Relaxed structures from a DFT study of these cases:
- an O vacancy with 2 N in place of 2 O beside it near the interface of amorphous Al2O3 on amorphous InGa3Zn2O8
- an O vacancy near the interface of amorphous Al2O3 on amorphous InGa3Zn2O8

They can include metastable forms and reference structures, such as a clean host or a free molecule. Learned potentials proposed many of the starting structures, and made any amorphous part.

A periodic cell (Al52Ga30In10N2O155Zn20, charge +1, net moment 1 μB), relaxed in r2SCAN:
269
Lattice="11 0 0 0 11 0 0 0 25.3497" pbc="T T T"
Ga 8.375 3.889 0.227
O 7.87 9.386 0.217
O 0.28 9.909 0.289
In 2.514 3.897 0.449
Zn 7.557 0.343 0.718
Zn 3.612 0.662 0.678
O 5.611 7.189 0.707
Ga 9.583 9.1 0.926
Ga 5.543 5.235 0.972
Ga 3.434 7.334 1.015
O 8.953 5.455 1.144
O 5.776 3.195 1.213
O 3.684 5.464 1.166
O 1.515 7.731 1.207
In 10.986 6.191 1.25
O 8.988 2.81 1.614
O 2.98 2.268 1.672
Zn 10.925 2.863 1.694
O 3.276 10.092 1.727
O 0.359 0.982 1.782
Zn 1.421 9.707 1.922
O 8.964 10.56 2.14
O 6.247 0.345 2.175
O 0.796 4.453 2.303
O 9.839 7.797 2.309
Ga 5.998 2.087 2.621
Zn 8.281 6.397 2.736
O 5.981 5.5 2.814
O 3.918 7.799 2.789
O 7.236 7.981 3.104
Ga 10.266 0.379 3.167
Zn 8.668 3.659 3.268
Ga 2.772 1.98 3.448
Ga 5.603 7.274 3.368
Ga 3.815 9.846 3.453
In 7.252 9.998 3.456
O 0.338 9.82 3.608
O 0.88 6.696 3.849
O 4.596 2.524 3.853
O 7.245 2.456 3.93
Zn 4.707 4.565 3.878
Ga 10.653 8.065 3.958
O 2.815 0.318 4.14
Ga 1.215 4.791 4.069
O 9.959 1.839 4.306
O 8.687 5.232 4.284
Zn 2.725 7.118 4.279
O 5.383 9.726 4.39
O 1.709 2.929 4.566
O 3.052 5.206 4.674
O 8.591 10.66 4.942
O 2.9 8.878 5.02
Zn 1.558 10.314 5.15
Ga 8.241 1.5 5.2
O 5.153 7.184 5.191
Ga 5.398 2.434 5.561
O 5.815 4.242 5.614
O 9.961 7.973 5.627
O 0.442 4.673 5.801
Zn 10.608 2.905 5.884
Ga 4.563 8.807 5.961
O 6.567 1.127 6.078
In 7.723 4.975 6.145
Zn 4.701 5.827 6.419
O 8.656 2.854 6.497
In 2.357 3.829 6.51
Zn 10.649 6.292 6.57
O 3.955 2.402 6.723
In 9.039 9.538 6.7
O 0.457 10.248 6.686
O 4.441 10.408 6.965
O 6.993 9.144 7.194
Ga 6.215 10.794 7.335
O 0.86 2.471 7.475
O 9.085 5.695 7.462
O 1.252 6.984 7.454
Zn 1.355 0.573 7.749
O 6.219 5.931 7.685
O 3.539 5.041 7.752
O 4.115 7.991 7.76
Ga 0.747 8.673 7.755
O 8.776 0.238 8.073
Ga 4.314 1.868 8.436
In 7.943 2.229 8.46
O 10.008 8.717 8.454
Ga 3.743 9.736 8.629
O 6.024 1.151 8.655
Zn 2.75 6.64 8.733
In 6.06 7.795 8.739
O 3.023 0.677 8.855
Ga 5.298 4.773 8.95
O 1.92 9.462 8.873
Ga 0.255 2.739 9.243
O 6.984 3.951 9.224
Zn 8.473 5.264 9.204
O 9.537 3.271 9.531
O 5.361 9.663 9.603
O 0.155 0.873 9.693
O 4.348 3.233 9.658
Ga 9.493 10.957 9.787
O 4.66 6.249 9.948
O 7.648 7.276 9.934
O 1.478 3.926 9.969
Ga 9.363 7.92 9.977
Zn 1.784 10.978 10.314
Zn 6.226 0.201 10.463
O 8.108 1.03 10.527
O 9.743 6.198 10.597
O 1.796 6.858 10.611
Ga 2.989 3.301 10.887
O 9.702 9.499 10.959
In 0.483 5.331 11.251
O 2.832 9.72 11.265
O 2.382 1.666 11.511
In 8.843 2.755 11.589
Ga 4.442 6.266 11.762
Zn 7.923 6.293 11.839
Ga 2.023 8.216 11.849
O 5.358 0.808 12.079
O 10.711 3.459 12.141
O 3.676 4.526 12.133
Zn 3.675 0.047 12.39
O 7.78 4.396 12.375
O 6.075 6.89 12.35
Ga 1.065 1.31 12.816
O 3.446 7.44 12.819
O 10.453 0.401 12.934
Ga 9.886 9.41 12.895
O 8.478 8.015 12.96
O 0.526 8.353 13.076
O 0.393 5.615 13.356
Ga 6.69 8.238 13.446
Ga 6.441 1.128 13.524
N 8.256 1.687 13.457
O 2.128 10.962 13.524
Zn 4.422 3.792 13.706
Al 0.004 3.974 13.897
O 6.699 10.119 13.878
O 1.188 2.643 14.017
Al 7.665 3.955 14.089
Al 0.546 7.047 14.337
N 5.961 2.812 14.489
Al 3.732 7.465 14.584
Ga 9.554 0.927 14.724
O 9.387 3.812 14.696
O 9.454 9.954 14.732
O 7.418 5.568 14.899
O 4.22 5.687 14.919
O 5.713 7.643 14.996
O 3.461 9.211 15.077
O 2.086 6.826 15.157
Al 2.138 10.438 15.159
O 3.276 3.448 15.491
O 10.223 7.285 15.511
Al 7.466 10.01 15.473
Al 2.547 5.146 15.746
Al 5.816 5.91 15.692
Al 1.554 2.533 15.788
O 0.824 4.302 15.769
O 2.376 0.966 16.002
O 10.617 1.885 16.041
Al 8.587 6.575 15.953
O 0.787 9.646 16.025
O 8.121 0.501 16.051
Al 4.907 2.97 16.145
O 8.119 8.426 16.172
Al 10.086 8.986 16.152
Al 9.82 3.547 16.47
O 5.955 9.817 16.493
Al 4.274 9.412 16.632
O 5.739 4.407 16.761
O 9.058 5.181 16.995
O 8.083 2.921 17.107
Al 6.422 8.196 17.069
O 6.946 6.479 17.188
O 4.465 7.734 17.228
O 4.561 1.935 17.509
Al 7.363 4.495 17.483
O 2.713 5.379 17.507
O 3.085 10.229 17.535
Al 8.025 1.25 17.618
O 1.728 2.625 17.73
Al 1.363 9.664 17.75
Al 2.887 1.078 17.825
Al 3.093 7.008 18.147
O 10.322 9.135 18.072
O 10.47 3.495 18.21
O 1.613 7.995 18.197
Al 1.39 4.377 18.334
O 1.08 0.233 18.536
O 6.664 0.571 18.465
O 9.508 0.848 18.515
Al 0.089 1.814 18.464
O 0.302 5.76 18.549
O 7.007 8.549 18.684
Al 9.654 5.089 18.951
Al 10.97 7.456 18.951
Al 7.465 6.865 19.129
O 9.208 6.914 19.096
Al 5.298 1.577 19.169
O 7.647 4.896 19.178
Al 9.595 10.284 19.362
O 3.573 1.006 19.568
Al 6.501 10.058 19.62
O 4.802 9.403 19.659
O 3.599 6.802 19.795
O 6.11 2.943 20.108
O 2.032 4.28 20.064
O 0.635 1.92 20.195
O 6.085 6.487 20.184
O 8.148 10.218 20.32
Al 1.125 0.183 20.456
Al 6.246 4.727 20.579
Al 5.008 7.889 20.647
O 2.267 9.807 20.59
O 5.781 0.509 20.705
O 9.945 4.736 20.674
O 0.384 7.516 20.666
Al 3.929 10.579 20.67
O 10.626 10.29 20.751
Al 3.074 5.52 20.858
Al 1.426 3.051 21.231
O 4.494 4.604 21.403
Al 6.684 1.865 21.496
O 6.396 8.763 21.491
Al 0.194 5.852 21.564
Al 1.88 8.2 21.554
O 3.719 8.213 21.907
O 8.371 2.371 21.971
O 1.94 6.264 21.972
Al 7.779 9.651 21.959
Al 9.008 4.235 22.141
O 7.318 4.894 22.055
O 2.802 2.461 22.239
O 1.111 0.458 22.258
O 0.533 3.986 22.4
O 4.01 10.959 22.5
Al 10.768 10.21 22.592
Al 4.23 3.406 22.683
O 9.251 9.076 22.741
O 9.9 6.057 22.763
O 7.231 0.138 22.907
O 5.736 2.499 22.858
O 0.959 8.869 23.046
Al 2.578 0.846 23.057
O 5.12 6.406 23.399
Al 8.565 1.414 23.484
Al 6.685 5.769 23.468
Al 4.299 7.906 23.514
Al 5.481 10.823 23.528
Al 9.355 7.485 23.563
O 10.058 0.506 23.88
O 9.35 3.767 23.939
O 7.676 7.136 24.032
Al 0.116 3.97 24.08
O 5.488 9.147 24.116
O 4.104 3.496 24.438
O 2.16 0.553 24.705
O 2.972 8.017 24.656
Al 5.766 2.616 24.782
O 6.704 4.59 24.845
Al 1.147 8.406 24.798
O 5.19 0.878 24.908
O 7.6 1.956 24.886
O 0.983 5.179 25.001
O 10.368 7.711 24.994
O 0.578 2.603 25.099
Al 6.664 8.206 25.071
Al 0.457 0.76 25.249

A periodic cell (Al52Ga30In10N2O155Zn20), relaxed in r2SCAN:
269
Lattice="11 0 0 0 11 0 0 0 25.3497" pbc="T T T"
Ga 8.355 3.894 0.232
O 7.85 9.37 0.237
O 0.269 9.9 0.289
In 2.505 3.896 0.435
Zn 7.534 0.322 0.723
Zn 3.588 0.668 0.681
O 5.607 7.188 0.763
Ga 9.571 9.087 0.934
Ga 5.53 5.228 0.975
Ga 3.422 7.334 1.015
O 5.768 3.183 1.217
O 3.671 5.462 1.166
O 8.936 5.454 1.164
O 1.499 7.719 1.207
In 10.968 6.183 1.252
O 8.974 2.809 1.611
O 2.973 2.281 1.68
Zn 10.919 2.864 1.688
O 3.28 10.089 1.725
O 0.346 0.982 1.764
Zn 1.427 9.7 1.904
O 8.963 10.549 2.149
O 6.253 0.344 2.201
O 0.769 4.457 2.333
O 9.847 7.792 2.332
Ga 6.017 2.091 2.633
O 5.986 5.495 2.819
Zn 8.283 6.399 2.761
O 3.907 7.806 2.796
O 7.243 7.984 3.14
Ga 10.27 0.38 3.16
Zn 8.688 3.666 3.271
Ga 5.601 7.274 3.347
Ga 3.836 9.844 3.449
Ga 2.802 2.003 3.461
In 7.271 10.003 3.487
O 0.358 9.829 3.597
O 4.625 2.532 3.88
O 7.266 2.457 3.944
Zn 4.747 4.57 3.924
O 0.918 6.707 3.893
Ga 10.687 8.071 3.966
O 2.856 0.332 4.127
Ga 1.238 4.798 4.088
O 9.989 1.856 4.288
O 8.713 5.233 4.295
Zn 2.767 7.123 4.34
O 5.398 9.743 4.404
O 1.731 2.93 4.591
O 3.076 5.198 4.684
O 8.641 10.682 4.945
O 2.926 8.903 5.045
Zn 1.581 10.341 5.113
Ga 8.282 1.522 5.213
O 5.134 7.198 5.182
Ga 5.449 2.436 5.586
O 5.874 4.246 5.639
O 10.036 8.026 5.654
O 0.498 4.681 5.84
Zn 10.697 2.881 5.876
Ga 4.593 8.838 5.983
O 6.623 1.133 6.114
In 7.791 4.981 6.182
O 8.733 2.86 6.507
In 2.421 3.864 6.543
Zn 4.783 5.848 6.45
Zn 10.742 6.334 6.587
In 9.109 9.59 6.718
O 0.555 10.327 6.688
O 4.016 2.422 6.766
O 4.504 10.436 7
O 7.076 9.169 7.204
O 9.163 5.754 7.447
O 1.34 7.063 7.444
Ga 6.278 10.809 7.408
O 0.955 2.426 7.457
Zn 1.603 0.581 7.708
O 6.309 5.969 7.677
Ga 0.855 8.755 7.74
O 3.605 5.085 7.766
O 4.207 8.026 7.798
O 8.838 0.263 8.131
Ga 4.431 1.942 8.492
In 8.027 2.238 8.487
O 10.132 8.873 8.475
O 6.119 1.188 8.703
Zn 2.851 6.683 8.722
Ga 3.855 9.765 8.689
In 6.186 7.814 8.763
O 3.147 0.744 8.922
O 2.018 9.555 8.873
Ga 5.473 4.824 9.009
Ga 0.398 2.717 9.232
O 7.157 4.008 9.201
Zn 8.8 5.171 9.221
O 9.678 3.255 9.498
O 5.507 9.706 9.591
O 4.493 3.311 9.704
Ga 9.566 10.963 9.837
O 0.207 0.91 9.854
O 1.625 3.945 9.85
O 7.828 7.35 9.941
Ga 9.563 7.931 9.931
O 4.88 6.308 9.982
O 10.138 6.242 10.296
Zn 1.886 0.038 10.367
Zn 6.263 0.244 10.578
O 8.192 1.068 10.604
O 2.1 6.897 10.628
Ga 3.08 3.334 10.893
O 9.815 9.499 11.021
In 0.743 5.364 11.224
O 2.951 9.784 11.317
O 2.399 1.738 11.544
In 9.134 2.712 11.578
Zn 7.86 6.371 11.664
Ga 4.452 6.348 11.779
Ga 2.195 8.26 11.9
O 5.177 0.946 11.968
O 0.057 3.402 12.063
O 3.49 4.69 12.095
O 8.524 4.623 12.155
O 6.117 6.866 12.414
Zn 3.538 0.162 12.563
Ga 0.908 1.588 12.734
Ga 9.876 9.076 12.877
O 10.002 1.209 13.018
O 3.535 7.487 12.961
O 8.553 7.806 12.955
O 0.626 8.259 12.991
O 0.478 5.588 13.309
Ga 5.814 1.903 13.383
N 6.243 3.661 13.357
O 1.746 0.03 13.462
Ga 6.788 8.209 13.537
Zn 4.422 4.199 13.736
O 6.715 9.997 13.708
Al 7.864 4.359 13.772
Al 0.09 3.985 13.9
O 1.282 2.698 14.092
Al 0.67 7.006 14.283
O 9.855 9.935 14.512
O 9.414 3.745 14.573
Ga 9.675 0.78 14.818
O 7.573 5.761 14.801
Al 3.764 7.519 14.804
O 4.26 5.726 14.998
O 3.391 9.337 15.034
N 5.383 1.31 15.055
O 5.807 7.647 15.094
Al 2.016 10.498 15.105
O 2.117 6.779 15.194
Al 6.474 10.879 15.196
O 10.386 7.245 15.439
O 3.288 3.469 15.512
Al 5.92 5.845 15.646
O 8.107 0.429 15.839
Al 1.578 2.527 15.838
O 0.766 4.291 15.823
Al 2.564 5.128 15.812
Al 8.785 6.558 15.864
O 2.348 0.944 16.051
O 10.632 1.838 16.086
Al 4.816 2.688 16.14
Al 10.071 8.954 16.063
O 0.778 9.653 16.09
O 8.349 8.283 16.153
Al 9.842 3.525 16.416
O 5.873 4.168 16.454
O 5.824 9.828 16.469
Al 6.667 8.28 16.739
Al 4.146 9.417 16.66
O 9.039 5.145 16.924
O 8.161 2.848 17.025
O 4.077 7.686 16.95
O 6.792 6.427 17.171
Al 7.369 4.386 17.381
Al 8.021 1.18 17.467
O 2.629 5.325 17.564
O 4.393 2.031 17.703
O 3.045 10.219 17.674
O 1.662 2.6 17.764
Al 1.311 9.641 17.799
Al 2.807 1.055 17.916
Al 2.963 6.985 18.124
O 10.288 9.113 18.104
O 10.421 3.482 18.215
O 6.606 0.609 18.338
O 1.508 7.967 18.254
Al 1.289 4.346 18.354
O 9.44 0.782 18.463
Al 0.016 1.791 18.462
O 6.927 8.568 18.48
O 1.02 0.225 18.57
O 0.216 5.742 18.6
Al 7.34 6.861 18.934
Al 9.559 5.062 18.955
O 9.09 6.878 19.049
Al 10.857 7.448 18.958
O 7.593 4.802 19.088
Al 5.227 1.587 19.222
Al 9.538 10.235 19.348
Al 6.463 10.087 19.403
O 3.494 0.959 19.686
O 4.825 9.365 19.697
O 3.568 6.793 19.756
O 6.061 2.936 20.144
O 1.982 4.251 20.07
O 6.062 6.463 20.102
O 0.557 1.911 20.211
O 8.048 10.073 20.25
Al 1.074 0.173 20.465
Al 6.239 4.721 20.535
O 5.814 0.489 20.64
O 2.192 9.755 20.592
O 9.86 4.723 20.683
O 0.262 7.518 20.684
Al 5 7.841 20.66
Al 3.868 10.493 20.684
Al 3.031 5.507 20.816
O 10.536 10.329 20.766
Al 1.383 3.031 21.235
O 4.459 4.621 21.402
Al 6.656 1.844 21.493
Al 0.121 5.843 21.538
Al 1.81 8.162 21.539
O 6.334 8.573 21.669
O 1.879 6.255 21.919
O 3.669 8.181 21.896
Al 7.692 9.569 21.915
O 8.336 2.349 21.99
O 7.272 4.889 22.047
Al 8.958 4.217 22.157
O 1.091 0.426 22.266
O 2.766 2.459 22.255
O 0.484 3.974 22.394
O 3.998 10.933 22.495
Al 10.715 10.187 22.588
Al 4.206 3.407 22.671
O 9.19 9.06 22.73
O 9.867 6.042 22.782
O 7.19 0.092 22.881
O 5.701 2.473 22.857
Al 2.563 0.834 23.047
O 0.907 8.844 23.046
Al 8.518 1.352 23.476
Al 6.649 5.768 23.464
O 5.073 6.387 23.474
Al 4.279 7.907 23.5
Al 5.456 10.799 23.541
Al 9.317 7.477 23.564
O 10.028 0.48 23.882
O 9.318 3.777 23.954
Al 0.085 3.972 24.075
O 7.651 7.112 24.067
O 5.436 9.144 24.178
O 4.091 3.49 24.434
O 2.146 0.554 24.701
O 2.946 8.011 24.652
Al 5.749 2.603 24.778
O 6.684 4.576 24.844
Al 1.122 8.393 24.792
O 5.167 0.868 24.914
O 7.577 1.92 24.881
O 0.963 5.17 25.007
O 10.335 7.705 25.002
O 0.555 2.6 25.09
Al 6.637 8.192 25.087
Al 0.437 0.754 25.236

A periodic cell (Al52Ga30In10N2O155Zn20, charge -2), relaxed in r2SCAN:
269
Lattice="11 0 0 0 11 0 0 0 25.3497" pbc="T T T"
Ga 8.362 3.901 0.221
O 7.861 9.356 0.24
O 0.272 9.898 0.273
In 2.493 3.895 0.43
Zn 7.594 0.325 0.722
Zn 3.581 0.705 0.701
O 5.634 7.174 0.779
Ga 9.58 9.075 0.944
Ga 5.529 5.213 0.953
Ga 3.402 7.33 0.997
O 3.671 5.465 1.14
O 5.752 3.177 1.197
O 8.946 5.457 1.165
O 1.497 7.727 1.204
In 10.984 6.175 1.291
O 8.983 2.815 1.589
O 2.961 2.306 1.702
Zn 10.931 2.841 1.722
O 3.281 10.1 1.7
O 0.344 0.955 1.775
Zn 1.421 9.768 1.905
O 8.997 10.552 2.129
O 6.288 0.347 2.174
O 0.778 4.44 2.358
O 9.88 7.798 2.356
Ga 6.057 2.093 2.613
O 3.925 7.819 2.745
O 6.016 5.481 2.784
Zn 8.316 6.409 2.786
O 7.27 8.003 3.086
Ga 10.277 0.362 3.218
Ga 5.629 7.277 3.247
Zn 8.732 3.693 3.261
Ga 3.846 9.848 3.417
Ga 2.84 2.024 3.491
In 7.306 10.017 3.482
O 0.41 9.841 3.636
O 4.673 2.521 3.872
O 7.331 2.462 3.884
Zn 4.809 4.558 3.924
O 0.974 6.702 3.85
Ga 10.759 8.072 3.976
O 2.873 0.335 4.103
Ga 1.29 4.793 4.112
O 10.057 1.906 4.283
O 8.742 5.248 4.305
Zn 2.827 7.114 4.301
O 5.425 9.753 4.346
O 1.782 2.943 4.632
O 3.133 5.203 4.651
O 8.767 10.704 4.862
O 2.969 8.9 4.995
O 5.168 7.206 5.09
Ga 8.342 1.548 5.176
Zn 1.664 10.36 5.187
Ga 5.495 2.426 5.587
O 5.946 4.228 5.613
O 10.108 8.02 5.656
O 0.562 4.731 5.861
Ga 4.643 8.841 5.92
O 6.673 1.079 5.992
Zn 10.717 2.936 5.966
In 7.85 5.003 6.231
Zn 4.838 5.851 6.358
O 8.756 2.885 6.469
In 2.443 3.844 6.612
Zn 10.84 6.382 6.676
In 9.237 9.617 6.69
O 4.07 2.428 6.761
O 0.744 10.301 6.81
O 4.56 10.455 6.916
O 7.187 9.193 7.135
Ga 6.335 10.802 7.35
O 0.964 2.521 7.541
O 9.255 5.752 7.481
O 6.363 6.037 7.573
O 1.427 7.095 7.572
O 3.705 5.096 7.707
O 4.278 8.067 7.71
Ga 1 8.794 7.947
O 9.036 0.304 7.996
Zn 1.482 0.662 7.962
Ga 4.51 1.958 8.488
In 8.119 2.224 8.464
O 10.209 8.889 8.479
O 6.204 1.217 8.586
Ga 3.933 9.806 8.616
Zn 3.032 6.726 8.722
In 6.26 7.836 8.698
O 3.255 0.723 8.912
Ga 5.505 4.849 8.916
O 7.183 4.032 9.015
O 2.177 9.486 9.155
Zn 8.9 5.139 9.269
Ga 0.43 2.791 9.422
O 9.673 3.247 9.495
O 5.617 9.754 9.468
O 0.399 0.88 9.74
O 4.544 3.338 9.677
Ga 9.732 10.973 9.748
O 1.736 4.038 9.805
O 4.883 6.337 9.866
O 7.868 7.288 9.887
Ga 9.579 7.924 9.907
O 10.274 6.293 10.255
O 8.288 1.001 10.42
Zn 6.375 0.294 10.511
Zn 2.372 0.145 10.614
O 2.396 7.053 10.761
Ga 3.157 3.365 10.904
O 9.83 9.494 10.949
In 0.938 5.513 11.158
O 2.338 1.857 11.534
Zn 7.724 6.371 11.645
O 3.366 9.884 11.644
In 8.987 2.613 11.669
Ga 4.23 6.458 11.665
O 5.411 1.178 11.83
O 10.903 3.637 11.817
O 8.172 4.609 12.115
O 3.462 4.757 12.06
Ga 2.292 8.495 12.096
O 5.947 6.898 12.285
O 10.208 1.162 12.732
Ga 1.031 1.435 12.82
Ga 9.828 9.101 12.773
O 8.431 7.864 12.873
O 0.605 8.276 12.981
Zn 4.47 10.852 12.99
O 3.472 7.48 13.106
Ga 5.945 2.235 13.335
O 0.739 5.613 13.257
Al 0.078 4.036 13.525
Ga 6.643 8.123 13.474
O 1.624 10.854 13.461
N 7.879 2.319 13.597
O 6.324 9.899 13.603
Zn 4.495 4.13 13.673
Al 8.064 4.183 13.826
O 1.183 2.798 14.026
Al 0.71 6.999 14.274
O 9.621 10.089 14.291
Ga 9.229 1.092 14.447
N 5.066 1.061 14.64
O 9.686 4.166 14.588
O 7.49 5.623 14.743
Al 3.728 7.439 14.895
O 4.213 5.632 15.019
O 5.751 7.582 15.086
O 3.264 9.27 15.102
Al 1.901 10.438 15.092
Al 6.338 10.844 15.111
O 10.28 7.279 15.249
O 2.063 6.729 15.329
O 3.102 3.379 15.528
Al 5.886 5.749 15.698
Al 9.902 9.032 15.696
O 7.923 0.339 15.803
Al 4.054 1.946 15.849
Al 1.348 2.513 15.807
Al 8.709 6.51 15.792
O 2.376 0.979 15.902
O 10.507 1.893 15.858
Al 2.594 5.053 15.88
O 8.286 8.3 16.046
O 0.562 9.699 16.074
O 0.794 4.251 16.232
Al 9.909 3.592 16.387
O 5.695 9.825 16.434
O 5.896 4.188 16.503
Al 6.61 8.296 16.689
Al 4.029 9.384 16.707
O 8.218 2.801 16.932
O 9.008 5.156 16.94
O 4.06 7.659 16.988
O 6.821 6.513 17.131
Al 8.008 1.138 17.386
Al 7.368 4.268 17.366
O 4.269 1.734 17.584
O 2.681 5.282 17.634
O 2.843 10.188 17.633
O 1.549 2.438 17.808
Al 1.076 9.58 17.81
Al 2.651 0.962 18.059
Al 2.912 6.956 18.129
Al 1.2 4.322 18.195
O 1.453 7.922 18.23
O 6.594 0.62 18.327
O 10.345 3.445 18.269
O 10.291 9.091 18.325
O 6.922 8.623 18.433
O 9.388 0.755 18.47
Al 10.935 1.783 18.587
O 0.166 5.721 18.627
O 0.929 0.176 18.659
Al 7.312 6.894 18.868
Al 9.508 5.041 18.97
Al 10.804 7.426 18.998
Al 5.173 1.551 19.134
O 7.57 4.737 19.075
O 9.038 6.851 19.113
Al 6.439 10.101 19.378
Al 9.493 10.235 19.421
O 3.433 0.939 19.736
O 4.798 9.361 19.686
O 3.522 6.815 19.771
O 1.936 4.218 20.022
O 6.032 6.462 20.032
O 5.971 2.92 20.083
O 0.498 1.872 20.309
O 7.986 10.06 20.289
Al 1.02 0.131 20.542
Al 6.216 4.717 20.457
O 5.76 0.479 20.615
Al 4.961 7.818 20.636
O 2.157 9.732 20.636
O 9.827 4.691 20.709
O 0.239 7.485 20.721
Al 3.841 10.468 20.714
Al 2.985 5.47 20.758
O 10.455 10.36 20.866
Al 1.376 3.039 21.222
Al 6.585 1.853 21.437
O 4.429 4.623 21.371
Al 0.109 5.804 21.548
Al 1.79 8.123 21.552
O 6.29 8.51 21.692
O 1.879 6.22 21.912
O 3.654 8.181 21.902
Al 7.645 9.519 21.937
O 8.272 2.323 21.966
O 7.227 4.88 22.012
Al 8.899 4.182 22.142
O 1.08 0.374 22.34
O 2.752 2.446 22.25
O 0.508 3.98 22.405
O 3.984 10.916 22.519
Al 10.677 10.16 22.649
Al 4.182 3.418 22.651
O 5.673 2.474 22.832
O 9.872 6.019 22.813
O 9.149 9.03 22.765
O 7.153 0.046 22.898
Al 2.557 0.835 23.07
O 0.873 8.799 23.064
Al 6.629 5.759 23.441
Al 8.465 1.32 23.45
O 5.05 6.364 23.503
Al 4.283 7.897 23.492
Al 9.314 7.451 23.584
Al 5.437 10.783 23.566
O 9.981 0.471 23.903
O 9.295 3.755 23.926
Al 0.061 3.982 24.07
O 7.638 7.088 24.065
O 5.432 9.127 24.199
O 4.076 3.495 24.419
O 2.943 8.006 24.641
O 2.14 0.592 24.73
Al 5.737 2.6 24.759
O 6.686 4.561 24.822
Al 1.113 8.378 24.803
O 5.136 0.879 24.906
O 7.554 1.907 24.863
O 0.946 5.169 25.02
O 10.323 7.692 25.028
O 0.523 2.607 25.097
Al 6.647 8.18 25.096
Al 0.419 0.762 25.241
